Relaxed surfaces of Bi2NiO6 (P42/mnm)

Miller indices refer to the conventional cell with roughly a = 4.8 Å, c = 9.7 Å. A slab's termination, or an adsorbate's site, needn't be the most stable one. Unless it was free, the lattice is the bulk crystal's, which may come from another functional.

A (103) slab (32 Bi, 16 Ni and 96 O atoms, net moment 0.2 μB), relaxed in r2SCAN with the first 60 atoms held:
144
Lattice="9.6371 0 0 0 17.4205 0 0 0 25.2185" pbc="T T F"
Ni 0.001 1.433 10.798
Ni 4.819 1.433 10.798
Bi 2.409 4.338 10.8
Bi 7.228 4.338 10.8
Bi 0 7.239 10.797
Bi 4.819 7.239 10.797
Ni 2.409 10.143 10.798
Ni 7.227 10.143 10.798
Bi 0 13.048 10.8
Bi 4.819 13.048 10.8
Bi 2.409 15.949 10.797
Bi 7.228 15.949 10.797
O 1.434 0.245 11.598
O 6.253 0.245 11.598
O 0.912 3.065 11.589
O 5.73 3.065 11.589
O 0.975 8.955 11.598
O 5.793 8.955 11.598
O 1.497 11.775 11.589
O 6.316 11.775 11.589
O 1.497 6.028 11.678
O 6.316 6.028 11.678
O 0.912 14.738 11.678
O 5.73 14.738 11.678
O 3.907 1.551 12.609
O 8.725 1.551 12.609
O 3.321 10.261 12.609
O 8.14 10.261 12.609
O 3.321 4.513 12.696
O 8.14 4.513 12.696
O 3.844 7.335 12.688
O 8.663 7.335 12.688
O 3.907 13.223 12.696
O 8.725 13.223 12.696
O 3.384 16.045 12.688
O 8.202 16.045 12.688
Bi 2.409 0.341 13.49
Bi 7.228 0.341 13.49
Bi 0 3.242 13.486
Bi 4.819 3.242 13.486
Ni 2.409 6.147 13.488
Ni 7.227 6.147 13.488
Bi 0 9.051 13.49
Bi 4.819 9.051 13.49
Bi 2.409 11.952 13.486
Bi 7.228 11.952 13.486
Ni 0.001 14.857 13.488
Ni 4.819 14.857 13.488
O 0.975 4.958 14.288
O 5.793 4.958 14.288
O 1.497 7.778 14.279
O 6.316 7.778 14.279
O 1.434 13.668 14.288
O 6.253 13.668 14.288
O 0.912 16.488 14.279
O 5.73 16.488 14.279
O 1.497 2.031 14.368
O 6.316 2.031 14.368
O 0.912 10.741 14.368
O 5.73 10.741 14.368
O 3.745 5.775 6.934
O 3.485 14.49 6.934
O 3.205 13.158 7.049
O 8.32 0.766 7.069
O 4.021 4.443 7.054
O 8.549 9.476 7.068
O 8.223 6.311 7.338
O 8.642 15.024 7.337
O 9.338 3.811 7.431
O 7.529 12.526 7.429
Bi 7.445 2.62 7.901
Bi 1.767 2.766 7.902
Bi 9.424 11.33 7.9
Bi 5.462 11.478 7.901
Bi 2.342 8.381 8.134
Bi 4.883 17.09 8.136
Ni 5.009 5.449 8.24
Ni 9.596 5.451 8.225
Bi 7.51 8.115 8.15
Ni 2.22 14.162 8.24
Ni 7.271 14.162 8.225
Bi 9.355 16.825 8.152
O 5.646 7.155 8.748
O 0.702 7.18 8.772
O 1.581 15.868 8.75
O 6.526 15.894 8.773
O 0.807 1.205 8.936
O 5.716 1.362 8.909
O 6.323 4.371 8.923
O 1.467 4.624 8.896
O 6.422 9.916 8.933
O 1.51 10.073 8.909
O 0.905 13.085 8.922
O 5.763 13.337 8.895
O 3.146 2.729 9.744
O 4.082 11.445 9.735
O 8.2 2.664 9.909
O 3.926 5.582 9.885
O 8.663 11.38 9.904
O 3.304 14.296 9.884
O 8.741 5.559 9.964
O 3.272 8.477 9.995
O 8.127 14.275 9.964
O 3.955 17.188 9.998
O 8.12 8.46 10.086
O 8.746 17.17 10.09
O 8.082 6.291 15.298
O 3.723 9.31 15.302
O 8.704 15.176 15.261
O 3.292 0.523 15.422
O 3.844 3.221 15.369
O 8.63 3.179 15.373
O 3.332 6.277 15.363
O 8.776 9.279 15.393
O 8.181 11.909 15.383
O 3.361 11.989 15.35
O 3.88 15.139 15.359
O 7.999 0.551 15.54
Ni 0.005 10.798 16.043
Ni 4.607 10.809 16.048
Ni 2.505 2.096 16.064
Ni 7.104 2.194 16.077
Bi 4.897 4.988 16.218
Bi 9.512 5.106 16.21
Bi 2.186 8.032 16.205
Bi 7.329 13.925 16.205
Bi 5.028 16.825 16.188
Bi 0.172 16.916 16.175
Bi 7.057 7.97 16.306
Bi 2.33 13.886 16.256
O 6.474 3.716 16.852
O 0.533 12.208 16.878
O 1.223 1.161 16.955
O 5.813 1.195 16.959
O 1.219 9.745 16.974
O 5.521 9.7 16.98
O 5.305 12.246 17.007
O 5.616 6.597 17.201
O 0.993 6.691 17.156
O 1.182 15.473 17.187
O 6.164 15.473 17.178
O 2.061 3.524 17.288
O 2.992 4.29 17.729
O 4.463 12.584 17.897
